Relaxed point defects in Bi2WO6 (Pca21)

Each is one defect in a periodic cell, named by the atoms that it adds and removes. Nearby atoms may have rearranged, and its site needn't be the most stable one. Unless it was free, the lattice is the bulk crystal's, which may come from another functional.

Pd in place of one Bi atom (Bi31O96PdW16, charge -1), loosely relaxed in r2SCAN:
144
Lattice="0 0 -10.9997 10.9602 0 -5.4998 0 -16.569 0" pbc="T T T"
W 10.934 -4.155 -16.379
O 10.461 -2.438 -15.883
O 9.655 -8.266 -15.045
O 9.542 -0.026 -15.004
O 9.7 -12.762 -14.879
O 9.668 -4.558 -14.651
Bi 8.111 -15.247 -13.848
Bi 8.363 -9.558 -13.834
Bi 10.839 -1.288 -13.679
W 5.501 -12.411 -13.645
W 8.237 -4.167 -13.627
O 5.041 -10.631 -13.265
O 10.543 -10.634 -13.282
O 5.946 -14.189 -13.232
O 7.762 -5.934 -13.243
O 8.658 -2.389 -13.191
O 9.651 -16.559 -12.251
O 6.93 -16.531 -12.26
O 4.039 -8.283 -12.287
O 6.776 -8.309 -12.284
O 9.522 -8.271 -12.291
O 4.193 -16.545 -12.237
O 3.989 -12.769 -12.145
O 9.435 -12.724 -12.14
O 6.701 -3.814 -12.139
O 6.756 -12.065 -11.919
O 4.024 -4.478 -11.912
O 9.52 -4.522 -11.918
Bi 5.332 -9.582 -11.085
Bi 10.827 -9.553 -11.085
Bi 2.613 -7.02 -11.068
Bi 8.076 -7.034 -11.068
Bi 2.913 -1.286 -11.053
Bi 5.616 -15.264 -11.044
Bi 8.314 -1.238 -11.042
Pd 0.036 -16.29 -10.897
W 2.719 -12.458 -10.904
W 8.196 -12.39 -10.884
W 5.462 -4.143 -10.882
W 10.94 -4.143 -10.881
O 3.148 -10.654 -10.522
O 8.618 -10.589 -10.539
O 0.45 -5.936 -10.507
O 5.898 -5.925 -10.507
O 10.527 -2.353 -10.498
O 5.085 -2.347 -10.473
O 2.444 -14.205 -10.427
O 7.812 -14.172 -10.45
O 9.507 -16.552 -9.511
O 4.061 -16.521 -9.503
O 6.788 -16.538 -9.497
O 1.453 -8.286 -9.533
O 4.177 -8.293 -9.538
O 6.913 -8.302 -9.531
O 9.661 -8.268 -9.54
O 4.293 -12.709 -9.389
O 9.705 -12.661 -9.408
O 1.527 -3.805 -9.391
O 7.004 -3.812 -9.401
O 1.35 -0.069 -9.424
O 1.429 -12.113 -9.208
O 6.949 -12.052 -9.154
O 4.205 -4.457 -9.16
O 9.679 -4.464 -9.165
Bi 2.575 -15.235 -8.358
Bi 8.121 -15.271 -8.27
Bi 2.866 -9.573 -8.341
Bi 8.375 -9.569 -8.33
Bi 0.133 -7.012 -8.341
Bi 5.607 -7.036 -8.321
Bi 10.825 -1.271 -8.321
Bi 5.342 -1.225 -8.29
W 0.004 -12.426 -8.155
W 5.512 -12.401 -8.121
W 8.228 -4.156 -8.138
W 2.761 -4.132 -8.131
O 2.321 -5.915 -7.758
O 7.786 -5.934 -7.776
O 0.406 -14.187 -7.672
O 5.912 -14.187 -7.698
O 5.049 -10.623 -7.741
O 10.539 -10.601 -7.732
O 3.148 -2.351 -7.698
O 8.601 -2.374 -7.69
O 6.894 -16.553 -6.76
O 1.304 -8.293 -6.784
O 4.043 -8.281 -6.792
O 6.783 -8.294 -6.78
O 9.524 -8.262 -6.784
O 9.595 -0.013 -6.792
O 1.416 -16.565 -6.721
O 4.177 -16.546 -6.742
O 9.444 -12.757 -6.668
O 3.977 -12.758 -6.627
O 1.221 -3.808 -6.639
O 6.706 -3.829 -6.633
O 1.316 -12.05 -6.464
O 6.784 -12.055 -6.418
O 4.031 -4.473 -6.415
O 9.521 -4.517 -6.438
Bi 5.346 -9.567 -5.577
Bi 10.83 -9.579 -5.616
Bi 2.616 -7.021 -5.581
Bi 8.091 -7.025 -5.567
Bi 8.266 -1.294 -5.571
Bi 0.125 -15.273 -5.52
Bi 5.577 -15.265 -5.545
Bi 2.864 -1.23 -5.526
W 2.714 -12.406 -5.39
W 8.229 -12.423 -5.401
W 5.46 -4.142 -5.375
O 7.768 -14.183 -4.96
O 3.194 -10.625 -5.019
O 8.677 -10.637 -5.021
O 0.457 -5.906 -4.978
O 5.898 -5.92 -4.988
O 5.093 -2.352 -4.957
O 2.288 -14.167 -4.942
O 4.031 -16.526 -3.987
O 6.797 -16.548 -4.016
O 1.435 -8.289 -4.039
O 4.172 -8.276 -4.037
O 6.919 -8.289 -4.027
O 1.294 -0.004 -4.003
O 4.258 -12.756 -3.892
O 1.514 -3.756 -3.88
O 7.018 -3.808 -3.894
O 1.429 -11.981 -3.721
O 6.929 -12.047 -3.678
O 4.18 -4.466 -3.667
Bi 2.859 -9.564 -2.835
Bi 0.131 -7.012 -2.821
Bi 5.599 -7.028 -2.813
Bi 5.349 -1.226 -2.8
Bi 2.507 -15.276 -2.709
W 0.024 -12.426 -2.666
W 2.749 -4.123 -2.627
O 0.426 -14.191 -2.463
O 2.295 -5.896 -2.255
O 3.194 -2.351 -2.194
O 1.309 -8.284 -1.292
O 1.44 -0.101 -1.297
O 1.22 -3.757 -1.123
O 1.305 -12.141 -0.979

Pd in place of one Bi atom (Bi31O96PdW16, charge +1), loosely relaxed in r2SCAN:
144
Lattice="0 0 -10.9997 10.9602 0 -5.4998 0 -16.569 0" pbc="T T T"
W 10.942 -4.146 -16.383
O 10.547 -2.377 -15.932
O 9.651 -8.27 -15.038
O 9.444 -16.565 -14.895
O 9.749 -12.74 -14.918
O 9.696 -4.49 -14.641
Bi 8.101 -15.271 -13.779
Bi 8.341 -9.558 -13.84
Bi 10.793 -1.252 -13.816
W 5.466 -12.428 -13.621
W 10.953 -12.437 -13.638
W 8.247 -4.142 -13.632
O 10.545 -10.652 -13.27
O 7.782 -5.918 -13.265
O 5.858 -14.202 -13.181
O 4.98 -10.674 -13.213
O 8.669 -2.368 -13.176
O 4.029 -8.267 -12.285
O 6.773 -8.291 -12.287
O 9.525 -8.28 -12.286
O 4.21 -0.028 -12.253
O 6.932 -0.002 -12.25
O 9.672 -0.004 -12.196
O 3.874 -12.801 -12.131
O 9.424 -12.757 -12.149
O 6.697 -3.803 -12.145
O 6.765 -12.082 -11.91
O 4.029 -4.47 -11.891
O 9.508 -4.5 -11.902
Bi 5.603 -15.299 -11.055
Bi 10.836 -9.55 -11.073
Bi 5.347 -9.53 -11.07
Bi 2.597 -6.998 -11.076
Bi 8.096 -7.011 -11.084
Bi 2.974 -1.366 -11.044
Bi 8.347 -1.269 -11.017
W 2.664 -12.406 -10.87
W 8.194 -12.434 -10.88
W 5.477 -4.145 -10.875
W 10.947 -4.137 -10.887
O 2.08 -14.299 -10.569
O 7.795 -14.222 -10.462
O 3.129 -10.666 -10.547
O 8.677 -10.686 -10.457
O 0.424 -5.927 -10.501
O 5.927 -5.917 -10.502
O 10.551 -2.356 -10.457
O 5.067 -2.345 -10.456
O 1.161 -16.514 -9.687
O 6.768 -16.53 -9.489
O 1.412 -8.289 -9.544
O 4.154 -8.269 -9.534
O 6.911 -8.293 -9.539
O 9.649 -8.281 -9.538
O 3.984 -0.019 -9.491
O 9.509 -16.567 -9.433
O 4.166 -12.872 -9.407
O 9.747 -12.869 -9.36
O 1.565 -3.814 -9.42
O 7.033 -3.775 -9.404
O 6.864 -12.106 -9.196
O 1.488 -12.15 -9.119
O 4.232 -4.479 -9.142
O 9.701 -4.472 -9.147
Bi 2.521 -15.255 -8.416
Bi 8.109 -15.224 -8.323
Bi 8.338 -9.555 -8.327
Bi 2.843 -9.519 -8.289
Bi 0.115 -6.996 -8.329
Bi 5.608 -6.999 -8.333
Bi 10.864 -1.274 -8.312
Bi 5.377 -1.239 -8.28
W 5.431 -12.445 -8.162
W 10.944 -12.487 -8.067
W 2.772 -4.147 -8.136
W 8.256 -4.114 -8.129
O 4.998 -10.667 -7.808
O 10.552 -10.698 -7.843
O 2.316 -5.923 -7.761
O 7.789 -5.903 -7.767
O 0.37 -14.225 -7.696
O 5.894 -14.2 -7.717
O 3.174 -2.359 -7.715
O 8.692 -2.335 -7.712
O 1.456 -16.561 -6.853
O 4.235 -16.551 -6.759
O 1.31 -8.286 -6.791
O 4.03 -8.279 -6.784
O 6.767 -8.289 -6.79
O 9.517 -8.284 -6.801
O 7.031 -16.509 -6.745
O 3.917 -12.751 -6.658
O 9.361 -12.7 -6.657
O 1.215 -3.804 -6.657
O 6.701 -3.786 -6.654
O 9.931 -16.472 -6.603
O 1.238 -12.124 -6.363
O 6.7 -12.074 -6.418
O 4.032 -4.482 -6.405
O 9.498 -4.483 -6.402
Bi 0.151 -15.29 -5.584
Bi 5.639 -15.273 -5.556
Bi 5.347 -9.544 -5.572
Bi 10.818 -9.521 -5.554
Bi 2.602 -6.996 -5.568
Bi 8.074 -6.996 -5.595
Bi 2.892 -1.261 -5.61
Bi 8.444 -1.173 -5.496
W 2.7 -12.447 -5.375
W 8.142 -12.398 -5.385
W 5.474 -4.126 -5.389
O 2.379 -14.279 -5.014
O 3.118 -10.683 -4.961
O 8.606 -10.619 -4.998
O 0.447 -5.914 -5.001
O 5.93 -5.909 -5.004
O 5.058 -2.35 -4.968
O 7.767 -14.161 -4.92
O 4.068 -16.556 -4.012
O 6.775 -16.547 -4.002
O 1.425 -8.28 -4.04
O 4.169 -8.291 -4.035
O 6.901 -8.298 -4.047
O 1.32 0 -4.034
O 4.255 -12.799 -3.897
O 1.559 -3.788 -3.914
O 7.034 -3.778 -3.905
O 1.463 -12.295 -3.585
O 6.899 -12.049 -3.641
O 4.228 -4.467 -3.642
Bi 2.702 -15.261 -2.924
Bi 2.845 -9.543 -2.809
Bi 0.114 -7 -2.833
Bi 5.603 -7.005 -2.837
Bi 5.393 -1.268 -2.809
W 2.768 -4.141 -2.639
O 2.32 -5.915 -2.268
O 3.162 -2.355 -2.187
O 0.321 -14.293 -1.977
O 1.289 -8.279 -1.284
O 1.55 -0.038 -1.333
O 1.208 -3.811 -1.154
O 1.22 -12.069 -0.873
Pd 0.508 -15.405 -0.276

Pd in place of one Bi atom (Bi31O96PdW16, charge -3), loosely relaxed in r2SCAN:
144
Lattice="0 0 -10.9997 10.9602 0 -5.4998 0 -16.569 0" pbc="T T T"
W 10.933 -4.151 -16.282
O 10.582 -2.301 -16.054
O 9.508 -0.015 -15.003
O 9.772 -12.766 -14.896
O 9.886 -8.195 -14.928
O 9.506 -4.286 -14.787
Bi 8.081 -15.333 -13.782
Bi 8.462 -9.429 -13.827
Bi 10.807 -1.32 -13.821
W 5.512 -12.443 -13.619
W 8.165 -4.082 -13.574
O 10.552 -10.66 -13.255
O 7.776 -5.895 -13.252
O 5.931 -14.225 -13.191
O 5.018 -10.689 -13.224
O 8.542 -2.252 -13.224
O 4.02 -8.322 -12.251
O 6.748 -8.209 -12.295
O 9.408 -8.308 -12.162
O 4.176 -0.018 -12.246
O 6.908 -0.035 -12.233
O 9.654 -0.01 -12.245
O 3.977 -12.861 -12.14
O 9.458 -12.768 -12.137
O 6.71 -3.786 -12.101
O 4.094 -4.432 -12.033
O 9.538 -4.36 -12.021
O 6.79 -12.085 -11.9
Bi 5.426 -9.533 -11.077
Bi 10.852 -9.472 -11.109
Bi 2.639 -7.106 -11.075
Bi 8.099 -6.927 -11.102
Bi 2.864 -1.332 -11.063
Bi 8.345 -1.326 -11.066
Bi 0.113 -15.325 -11.032
Bi 5.603 -15.332 -11.033
W 2.76 -12.474 -10.873
W 8.224 -12.443 -10.868
W 5.441 -4.136 -10.815
W 10.923 -4.108 -10.836
O 2.302 -14.24 -10.453
O 7.826 -14.232 -10.464
O 5.857 -5.942 -10.509
O 5.049 -2.311 -10.454
O 10.56 -2.283 -10.472
O 3.384 -10.79 -10.43
O 8.687 -10.695 -10.436
O 0.296 -5.926 -10.264
O 1.696 -8.705 -9.932
O 4.032 -16.566 -9.494
O 4.254 -8.298 -9.51
O 9.713 -8.264 -9.488
O 6.973 -8.246 -9.532
O 1.282 -0.029 -9.476
O 6.77 -0.018 -9.474
O 9.522 -0.002 -9.491
O 4.293 -12.921 -9.354
O 9.794 -12.84 -9.395
O 1.431 -3.738 -9.371
O 4.045 -4.447 -9.288
O 9.555 -4.414 -9.283
O 6.91 -3.824 -9.347
O 1.489 -12.095 -9.151
O 6.95 -12.149 -9.149
Pd 0.462 -6.975 -8.518
Bi 2.899 -9.619 -8.374
Bi 2.605 -15.333 -8.279
Bi 8.1 -15.333 -8.271
Bi 8.39 -9.498 -8.288
Bi 5.639 -6.97 -8.33
Bi 5.334 -1.307 -8.305
Bi 10.82 -1.322 -8.308
W 5.513 -12.472 -8.112
W 0.035 -12.431 -8.127
W 2.696 -4.096 -8.081
W 8.202 -4.13 -8.062
O 5.058 -10.692 -7.787
O 10.526 -10.663 -7.833
O 7.805 -5.952 -7.76
O 2.122 -5.93 -7.844
O 0.414 -14.215 -7.697
O 3.115 -2.303 -7.739
O 8.611 -2.318 -7.714
O 5.939 -14.238 -7.635
O 1.182 -8.187 -6.956
O 4.003 -8.267 -6.782
O 6.774 -8.227 -6.772
O 4.164 -16.562 -6.739
O 9.508 -8.205 -6.749
O 1.422 -0.027 -6.738
O 6.924 -0.03 -6.725
O 9.65 -0.005 -6.75
O 3.982 -12.79 -6.619
O 9.464 -12.751 -6.629
O 4.044 -4.507 -6.558
O 1.243 -3.785 -6.615
O 6.708 -3.833 -6.634
O 9.556 -4.484 -6.505
O 1.314 -12.1 -6.411
O 6.785 -12.083 -6.407
Bi 2.501 -6.91 -5.738
Bi 5.357 -9.48 -5.574
Bi 8.134 -6.905 -5.589
Bi 8.358 -1.328 -5.556
Bi 0.104 -15.334 -5.531
Bi 5.612 -15.325 -5.528
Bi 10.88 -9.497 -5.538
Bi 2.858 -1.297 -5.539
W 2.737 -12.447 -5.365
W 8.217 -12.412 -5.369
W 5.424 -4.135 -5.337
O 3.201 -10.666 -4.997
O 8.643 -10.646 -4.998
O 0.368 -5.923 -5.042
O 5.882 -5.928 -5.017
O 5.052 -2.305 -5.04
O 2.331 -14.224 -4.947
O 7.819 -14.206 -4.944
O 1.462 -8.241 -4.142
O 4.247 -8.283 -4.006
O 6.996 -8.202 -4.038
O 1.289 -0.016 -3.981
O 4.021 -0.016 -3.989
O 6.765 -0.032 -3.976
O 4.287 -12.797 -3.886
O 1.413 -3.827 -3.853
O 6.859 -3.793 -3.855
O 4.066 -4.397 -3.811
O 1.494 -12.109 -3.645
O 6.945 -12.098 -3.648
Bi 2.862 -9.516 -2.884
Bi 0.155 -6.94 -2.869
Bi 5.629 -6.94 -2.852
Bi 2.605 -15.327 -2.765
Bi 5.324 -1.329 -2.812
W 0.034 -12.426 -2.627
W 2.705 -4.166 -2.573
O 2.398 -5.992 -2.334
O 3.081 -2.325 -2.209
O 0.452 -14.2 -2.143
O 1.254 -8.257 -1.407
O 1.436 -0.021 -1.232
O 1.254 -3.974 -1.108
O 1.352 -12.02 -0.906

Pd in place of one Bi atom (Bi31O96PdW16, charge -2, atomic moments summing to 0.9 μB), loosely relaxed in r2SCAN:
144
Lattice="0 0 -10.9997 10.9602 0 -5.4998 0 -16.569 0" pbc="T T T"
W 10.927 -4.158 -16.304
O 10.576 -2.325 -16.043
O 9.51 -0.007 -14.999
O 9.778 -12.757 -14.911
O 9.899 -8.195 -14.934
O 9.528 -4.299 -14.744
Bi 8.079 -15.313 -13.789
Bi 8.473 -9.432 -13.829
Bi 10.813 -1.289 -13.803
W 5.512 -12.441 -13.628
W 8.16 -4.079 -13.598
O 10.56 -10.657 -13.265
O 5.921 -14.229 -13.202
O 5.025 -10.685 -13.232
O 7.757 -5.872 -13.243
O 8.553 -2.268 -13.205
O 4.026 -8.324 -12.264
O 6.751 -8.221 -12.295
O 3.969 -12.856 -12.156
O 9.451 -12.76 -12.151
O 9.412 -8.307 -12.17
O 4.173 -0.011 -12.24
O 6.904 -0.028 -12.239
O 9.654 -0.001 -12.24
O 6.684 -3.762 -12.1
O 4.063 -4.457 -11.983
O 9.506 -4.376 -11.973
O 6.781 -12.095 -11.901
Bi 5.42 -9.548 -11.082
Bi 10.847 -9.48 -11.125
Bi 2.636 -7.137 -11.07
Bi 8.1 -6.951 -11.094
Bi 8.34 -1.301 -11.053
Bi 0.115 -15.306 -11.038
Bi 5.604 -15.313 -11.038
Bi 2.854 -1.304 -11.046
W 2.759 -12.472 -10.883
W 8.222 -12.443 -10.877
W 10.921 -4.113 -10.868
W 5.434 -4.137 -10.838
O 2.31 -14.243 -10.459
O 7.834 -14.237 -10.473
O 5.873 -5.923 -10.497
O 10.548 -2.308 -10.454
O 3.374 -10.786 -10.445
O 8.679 -10.692 -10.445
O 5.031 -2.337 -10.427
O 0.298 -5.915 -10.25
O 1.686 -8.714 -9.923
O 4.033 -16.559 -9.49
O 9.525 -16.564 -9.488
O 4.249 -8.301 -9.517
O 6.969 -8.254 -9.532
O 9.702 -8.271 -9.5
O 1.285 -0.018 -9.481
O 6.773 -0.009 -9.48
O 4.297 -12.91 -9.368
O 9.798 -12.835 -9.41
O 6.946 -3.808 -9.353
O 1.464 -3.731 -9.381
O 6.957 -12.16 -9.15
O 1.496 -12.103 -9.154
O 4.082 -4.475 -9.229
O 9.595 -4.443 -9.234
Pd 0.465 -6.973 -8.514
Bi 2.896 -9.63 -8.381
Bi 2.605 -15.312 -8.286
Bi 8.099 -15.313 -8.278
Bi 8.384 -9.515 -8.297
Bi 5.634 -6.995 -8.323
Bi 5.34 -1.281 -8.29
Bi 10.83 -1.296 -8.293
W 5.514 -12.472 -8.121
W 0.037 -12.43 -8.136
W 2.696 -4.104 -8.106
W 8.213 -4.134 -8.091
O 5.069 -10.689 -7.791
O 10.531 -10.658 -7.841
O 2.111 -5.918 -7.836
O 0.405 -14.218 -7.706
O 7.793 -5.932 -7.746
O 3.132 -2.328 -7.724
O 8.625 -2.342 -7.695
O 5.93 -14.244 -7.646
O 1.184 -8.193 -6.974
O 4.008 -8.276 -6.791
O 6.779 -8.235 -6.768
O 9.514 -8.215 -6.761
O 4.163 -16.555 -6.735
O 1.416 -0.019 -6.745
O 6.923 -0.022 -6.729
O 9.649 0.001 -6.747
O 3.976 -12.786 -6.633
O 9.46 -12.742 -6.641
O 1.222 -3.766 -6.625
O 6.675 -3.811 -6.641
O 4.009 -4.527 -6.499
O 9.531 -4.502 -6.457
O 1.307 -12.109 -6.414
O 6.779 -12.095 -6.408
Bi 2.502 -6.941 -5.73
Bi 5.36 -9.498 -5.582
Bi 8.141 -6.929 -5.577
Bi 0.106 -15.313 -5.534
Bi 5.614 -15.306 -5.533
Bi 10.884 -9.51 -5.544
Bi 2.852 -1.272 -5.528
Bi 8.353 -1.303 -5.544
W 2.736 -12.445 -5.375
W 8.216 -12.41 -5.376
W 5.419 -4.137 -5.368
O 2.338 -14.227 -4.954
O 3.195 -10.663 -5.011
O 8.637 -10.64 -5.009
O 0.385 -5.906 -5.036
O 5.902 -5.907 -5.006
O 5.031 -2.328 -5.019
O 7.828 -14.209 -4.949
O 1.458 -8.253 -4.148
O 4.24 -8.282 -4.022
O 6.997 -8.211 -4.036
O 1.292 -0.007 -3.986
O 4.022 -0.008 -3.985
O 6.769 -0.026 -3.981
O 4.291 -12.788 -3.9
O 1.446 -3.813 -3.861
O 6.876 -3.766 -3.857
O 4.104 -4.423 -3.754
O 1.5 -12.114 -3.647
O 6.952 -12.106 -3.648
Bi 2.864 -9.53 -2.892
Bi 0.153 -6.969 -2.866
Bi 2.606 -15.307 -2.771
Bi 5.628 -6.962 -2.845
Bi 5.33 -1.302 -2.798
W 0.034 -12.424 -2.638
W 2.709 -4.166 -2.601
O 2.378 -5.978 -2.321
O 0.442 -14.204 -2.153
O 3.092 -2.35 -2.188
O 1.258 -8.274 -1.413
O 1.432 -0.011 -1.237
O 1.23 -3.963 -1.11
O 1.34 -12.029 -0.907

Pd in place of one Bi atom (Bi31O96PdW16, atomic moments summing to 0.9 μB), loosely relaxed in r2SCAN:
144
Lattice="0 0 -10.9997 10.9602 0 -5.4998 0 -16.569 0" pbc="T T T"
W 10.912 -4.18 -16.326
O 10.565 -2.376 -16.038
O 9.512 0 -14.999
O 9.787 -12.764 -14.927
O 9.895 -8.191 -14.917
O 9.615 -4.361 -14.657
Bi 8.076 -15.287 -13.799
Bi 8.453 -9.457 -13.811
Bi 10.816 -1.251 -13.775
W 5.518 -12.427 -13.641
W 8.177 -4.094 -13.63
O 5.037 -10.662 -13.266
O 10.539 -10.663 -13.261
O 5.912 -14.214 -13.2
O 7.744 -5.863 -13.24
O 8.571 -2.302 -13.19
O 4.049 -8.309 -12.295
O 6.761 -8.246 -12.298
O 9.653 -16.561 -12.24
O 3.954 -12.795 -12.164
O 9.429 -12.767 -12.166
O 9.423 -8.306 -12.182
O 4.173 -0.009 -12.24
O 6.901 -0.016 -12.247
O 6.664 -3.759 -12.116
O 6.767 -12.081 -11.895
O 4.021 -4.5 -11.919
O 9.479 -4.418 -11.913
Bi 5.405 -9.562 -11.096
Bi 10.816 -9.52 -11.12
Bi 2.681 -7.064 -11.147
Bi 8.099 -6.984 -11.077
Bi 0.113 -15.284 -11.043
Bi 5.602 -15.295 -11.043
Bi 2.846 -1.272 -11.029
Bi 8.335 -1.279 -11.047
W 2.738 -12.446 -10.89
W 8.214 -12.439 -10.884
W 5.432 -4.141 -10.866
W 10.914 -4.127 -10.883
O 2.323 -14.221 -10.463
O 7.821 -14.227 -10.469
O 3.257 -10.697 -10.485
O 8.688 -10.68 -10.466
O 5.887 -5.91 -10.488
O 5.014 -2.373 -10.408
O 10.549 -2.34 -10.448
O 0.326 -5.964 -10.281
O 1.592 -8.457 -9.745
O 4.03 -16.554 -9.489
O 9.524 -16.559 -9.488
O 4.235 -8.304 -9.549
O 6.954 -8.282 -9.542
O 9.685 -8.286 -9.499
O 1.285 -0.002 -9.485
O 6.773 -0.001 -9.486
O 4.311 -12.82 -9.405
O 9.803 -12.816 -9.427
O 1.492 -3.768 -9.383
O 6.999 -3.795 -9.385
O 9.667 -4.465 -9.159
O 1.498 -12.102 -9.141
O 6.977 -12.131 -9.137
O 4.136 -4.508 -9.149
Pd 0.493 -7.064 -8.563
Bi 2.93 -9.633 -8.376
Bi 2.601 -15.291 -8.286
Bi 8.097 -15.293 -8.286
Bi 8.374 -9.55 -8.305
Bi 5.625 -7.019 -8.337
Bi 5.347 -1.251 -8.279
Bi 10.833 -1.268 -8.282
W 0.031 -12.433 -8.14
W 5.517 -12.446 -8.131
W 2.707 -4.121 -8.124
W 8.228 -4.14 -8.126
O 2.101 -5.961 -7.864
O 5.064 -10.658 -7.793
O 10.531 -10.656 -7.811
O 7.783 -5.921 -7.753
O 0.404 -14.219 -7.703
O 5.911 -14.223 -7.671
O 3.13 -2.369 -7.723
O 8.636 -2.375 -7.667
O 1.164 -8.21 -6.98
O 3.999 -8.295 -6.805
O 6.778 -8.248 -6.78
O 4.156 -16.551 -6.736
O 9.647 -16.561 -6.745
O 3.957 -12.768 -6.66
O 9.434 -12.752 -6.665
O 9.522 -8.259 -6.743
O 6.641 -3.811 -6.667
O 1.412 -0.009 -6.75
O 6.914 -0.006 -6.737
O 1.223 -3.802 -6.618
O 1.288 -12.106 -6.403
O 6.766 -12.074 -6.399
O 3.958 -4.57 -6.437
O 9.498 -4.539 -6.394
Bi 2.511 -6.973 -5.714
Bi 5.365 -9.519 -5.585
Bi 10.882 -9.521 -5.559
Bi 8.123 -6.953 -5.589
Bi 0.108 -15.289 -5.535
Bi 5.607 -15.282 -5.541
Bi 8.338 -1.273 -5.536
Bi 2.843 -1.245 -5.511
W 2.731 -12.439 -5.386
W 8.218 -12.403 -5.385
W 5.408 -4.149 -5.408
O 2.343 -14.221 -4.957
O 7.819 -14.199 -4.957
O 3.194 -10.656 -5.023
O 8.681 -10.633 -5.022
O 0.396 -5.908 -5.013
O 5.92 -5.898 -5.013
O 5.015 -2.365 -5.011
O 1.452 -8.277 -4.149
O 4.23 -8.278 -4.05
O 7.002 -8.229 -4.042
O 1.299 0 -3.991
O 4.024 -0.001 -3.986
O 6.766 -0.007 -3.989
O 4.309 -12.776 -3.921
O 1.492 -3.813 -3.865
O 6.939 -3.765 -3.895
O 4.18 -4.447 -3.676
O 1.505 -12.105 -3.641
O 6.973 -12.091 -3.642
Bi 2.882 -9.554 -2.904
Bi 0.156 -7.006 -2.868
Bi 2.605 -15.286 -2.776
Bi 5.629 -6.988 -2.848
Bi 5.344 -1.27 -2.786
W 0.032 -12.424 -2.644
W 2.74 -4.164 -2.629
O 2.368 -5.976 -2.322
O 0.434 -14.205 -2.171
O 3.099 -2.382 -2.162
O 1.302 -8.29 -1.375
O 1.429 0 -1.241
O 1.224 -3.988 -1.087
O 1.302 -12.055 -0.902

Pd in place of one Bi atom (Bi31O96PdW16, charge +3), loosely relaxed in r2SCAN:
144
Lattice="0 0 -10.9997 10.9602 0 -5.4998 0 -16.569 0" pbc="T T T"
W 10.918 -4.221 -16.287
O 10.582 -2.419 -16.017
O 9.781 -12.787 -14.952
O 9.524 -0.004 -14.995
O 9.623 -4.375 -14.616
Bi 8.072 -9.872 -13.858
O 9.848 -7.979 -13.928
Bi 8.093 -15.325 -13.761
Bi 10.823 -1.265 -13.763
W 5.484 -12.421 -13.641
W 8.183 -4.09 -13.608
O 10.425 -10.69 -13.281
O 5.132 -10.602 -13.298
O 5.885 -14.175 -13.207
O 7.697 -5.854 -13.205
O 8.587 -2.307 -13.173
O 9.505 -8.216 -12.522
O 4.072 -8.261 -12.32
O 6.799 -8.316 -12.284
O 9.646 -16.552 -12.244
O 9.4 -12.81 -12.178
O 3.917 -12.68 -12.215
O 4.165 -0.008 -12.246
O 6.902 -0.009 -12.239
O 6.662 -3.739 -12.11
O 6.763 -12.062 -11.902
O 4.026 -4.544 -11.893
O 9.485 -4.459 -11.888
Bi 10.832 -9.582 -11.2
Bi 2.636 -7.032 -11.205
Bi 5.349 -9.539 -11.072
Bi 7.963 -6.893 -11.116
Bi 0.106 -15.318 -11.01
Bi 5.583 -15.318 -11.007
Bi 2.84 -1.27 -11.022
Bi 8.341 -1.28 -11.032
W 2.714 -12.411 -10.898
W 8.204 -12.444 -10.893
W 5.436 -4.12 -10.862
W 10.935 -4.144 -10.879
O 8.717 -10.643 -10.563
O 2.349 -14.178 -10.489
O 3.149 -10.623 -10.487
O 5.954 -5.914 -10.504
O 10.565 -2.365 -10.453
O 7.796 -14.198 -10.436
O 5.029 -2.364 -10.425
O 0.33 -5.992 -10.157
O 9.655 -8.278 -9.699
O 1.347 -8.343 -9.585
O 4.119 -8.265 -9.57
O 6.873 -8.266 -9.562
O 6.778 -16.565 -9.483
O 9.534 -16.564 -9.481
O 4.043 -16.55 -9.492
O 4.337 -12.745 -9.474
O 1.292 -0.004 -9.488
O 9.791 -12.758 -9.432
O 1.543 -3.805 -9.365
O 7.033 -3.8 -9.375
O 1.483 -12.09 -9.142
O 6.993 -12.043 -9.14
O 4.211 -4.485 -9.13
O 9.689 -4.506 -9.135
Bi 2.913 -9.635 -8.364
Bi 8.343 -9.54 -8.45
Pd 0.624 -7.004 -8.381
Bi 2.608 -15.301 -8.269
Bi 8.111 -15.304 -8.273
Bi 5.554 -7.006 -8.337
Bi 10.852 -1.27 -8.276
Bi 5.358 -1.245 -8.265
W 0.01 -12.445 -8.156
W 5.518 -12.416 -8.167
W 8.25 -4.152 -8.111
W 2.77 -4.106 -8.113
O 2.286 -6 -7.858
O 5.021 -10.623 -7.814
O 10.576 -10.6 -7.825
O 0.406 -14.217 -7.706
O 5.907 -14.172 -7.702
O 7.764 -5.945 -7.731
O 3.152 -2.356 -7.717
O 8.67 -2.406 -7.646
O 1.224 -8.152 -6.883
O 3.997 -8.299 -6.82
O 6.741 -8.264 -6.82
O 9.518 -8.302 -6.761
O 1.416 -0.012 -6.751
O 4.155 -16.549 -6.739
O 3.918 -12.743 -6.724
O 9.422 -12.658 -6.673
O 6.913 -0.006 -6.739
O 9.655 -0.005 -6.733
O 1.236 -3.854 -6.632
O 6.667 -3.817 -6.641
O 1.241 -12.065 -6.407
O 6.751 -12.015 -6.398
O 9.509 -4.603 -6.356
O 3.989 -4.55 -6.412
Bi 10.883 -9.695 -5.819
Bi 5.342 -9.58 -5.653
Bi 8.05 -6.956 -5.687
Bi 2.649 -6.985 -5.599
Bi 0.118 -15.29 -5.539
Bi 5.593 -15.298 -5.532
Bi 8.339 -1.28 -5.53
Bi 2.842 -1.244 -5.498
W 2.714 -12.43 -5.432
W 8.196 -12.403 -5.391
W 5.439 -4.145 -5.38
O 3.174 -10.648 -5.058
O 2.358 -14.202 -4.985
O 7.789 -14.156 -4.991
O 0.447 -5.926 -4.996
O 5.949 -5.936 -5.021
O 5.028 -2.376 -4.984
O 8.675 -10.591 -4.936
O 1.469 -8.333 -4.154
O 4.217 -8.276 -4.099
O 4.038 -16.567 -3.987
O 4.34 -12.734 -3.97
O 7.021 -8.366 -4.033
O 1.317 -0.003 -3.994
O 6.772 -0.002 -3.989
O 1.511 -3.826 -3.858
O 6.952 -3.774 -3.882
O 1.507 -12.112 -3.65
O 4.193 -4.491 -3.651
O 7.011 -12.023 -3.603
Bi 0.166 -7.018 -2.967
Bi 2.916 -9.572 -2.915
Bi 5.655 -7.032 -2.879
Bi 2.627 -15.307 -2.769
Bi 5.361 -1.269 -2.777
W 0.045 -12.443 -2.66
W 2.746 -4.181 -2.616
O 2.338 -6.018 -2.332
O 0.408 -14.187 -2.189
O 3.103 -2.416 -2.144
O 1.344 -8.373 -1.369
O 1.432 -16.565 -1.244
O 1.232 -4.057 -1.051
O 1.248 -12.022 -0.891
